Relaxed structures from a DFT study of these cases:
- Sn in place of one Ta atom 1.3 Å below the Al-terminated Al3Ta(110) surface
- Sn in place of one Ta atom 4.0 Å below the Al-terminated Al3Ta(110) surface

They can include metastable forms, forms that only their symmetry keeps from distorting, and reference structures, such as a clean host or a free molecule. Many lattices were held, and may come from another functional. Learned potentials proposed many of the starting structures, and made any amorphous part.

A slab (42 Al, 1 Sn and 11 Ta atoms), relaxed in rev-vdW-DF2 with the first 18 atoms held:
54
Lattice="8.5481 0 0 -4.2741 8.1571 0 0 0 24.4" pbc="T T F"
Al 2.137 1.359 5.5
Al 6.411 1.359 5.5
Al -2.137 4.079 5.5
Al 2.137 4.079 5.5
Al -2.137 6.798 5.5
Al 2.137 6.798 5.5
Ta 0 0 6.859
Al 4.274 0 6.859
Al 0 2.719 6.859
Ta 4.274 2.719 6.859
Ta 0 5.438 6.859
Al 4.274 5.438 6.859
Al 2.137 1.359 8.219
Al 6.411 1.359 8.219
Al -2.137 4.079 8.219
Al 2.137 4.079 8.219
Al -2.137 6.798 8.219
Al 2.137 6.798 8.219
Ta 4.274 0.007 9.602
Ta 0 2.712 9.602
Al 4.274 2.728 9.586
Al 0 5.438 9.591
Ta 4.274 5.438 9.632
Al 4.274 8.148 9.586
Al 2.137 1.36 10.932
Al 6.411 1.36 10.932
Al 2.147 4.087 10.943
Al 6.401 4.087 10.943
Al -2.147 6.789 10.943
Al 2.147 6.789 10.943
Al 4.274 0.012 12.291
Al 0 2.706 12.291
Ta 4.274 2.744 12.313
Ta 0 5.437 12.323
Ta 4.274 8.131 12.313
Al 4.274 5.438 12.494
Al 2.137 1.358 13.615
Al 6.411 1.358 13.615
Al 2.129 4.052 13.652
Al 6.42 4.052 13.653
Al -2.128 6.822 13.653
Al 2.128 6.822 13.653
Ta 4.274 0.05 14.964
Ta 0 2.668 14.964
Al 0 5.437 15.138
Al 4.274 2.88 15.204
Al 4.274 7.994 15.203
Al 2.137 1.359 16.233
Al 6.411 1.359 16.233
Al -1.929 4.046 16.393
Al 1.93 4.046 16.394
Al -1.928 6.829 16.394
Al 1.928 6.829 16.395
Sn 4.274 5.44 17.255

A slab (42 Al, 1 Sn and 11 Ta atoms), relaxed in rev-vdW-DF2 with the first 18 atoms held:
54
Lattice="8.5481 0 0 -4.2741 8.1571 0 0 0 24.4" pbc="T T F"
Al 2.137 1.359 5.5
Al 6.411 1.359 5.5
Al -2.137 4.079 5.5
Al 2.137 4.079 5.5
Al -2.137 6.798 5.5
Al 2.137 6.798 5.5
Ta 0 0 6.859
Al 4.274 0 6.859
Al 0 2.719 6.859
Ta 4.274 2.719 6.859
Ta 0 5.438 6.859
Al 4.274 5.438 6.859
Al 2.137 1.359 8.219
Al 6.411 1.359 8.219
Al -2.137 4.079 8.219
Al 2.137 4.079 8.219
Al -2.137 6.798 8.219
Al 2.137 6.798 8.219
Ta 4.274 0 9.649
Ta 0 2.702 9.624
Al 4.275 2.721 9.578
Al 0.001 5.437 9.579
Ta 4.274 5.455 9.623
Al 0 0 9.686
Al 2.129 1.386 10.931
Al 6.419 1.386 10.931
Al -2.144 6.772 10.931
Al 2.145 6.772 10.931
Al -2.137 4.079 10.955
Al 2.137 4.079 10.955
Al 4.276 0 12.343
Al 0 2.747 12.327
Ta 4.274 2.686 12.31
Al 4.274 5.411 12.326
Ta 0 5.472 12.31
Sn 0 0.001 13.196
Al -2.137 4.079 13.681
Al 2.137 4.079 13.681
Al 2.273 1.451 13.777
Al 6.275 1.451 13.778
Al -2.001 6.707 13.777
Al 2.001 6.707 13.778
Ta 4.274 0 15.055
Ta 0 2.643 15.053
Ta 4.274 5.514 15.052
Al 4.274 2.789 15.303
Al 0 5.368 15.303
Al 0 0 16.017
Al 2.212 1.386 16.415
Al 6.336 1.386 16.415
Al -2.138 4.079 16.362
Al 2.137 4.079 16.363
Al -2.062 6.771 16.414
Al 2.062 6.772 16.414
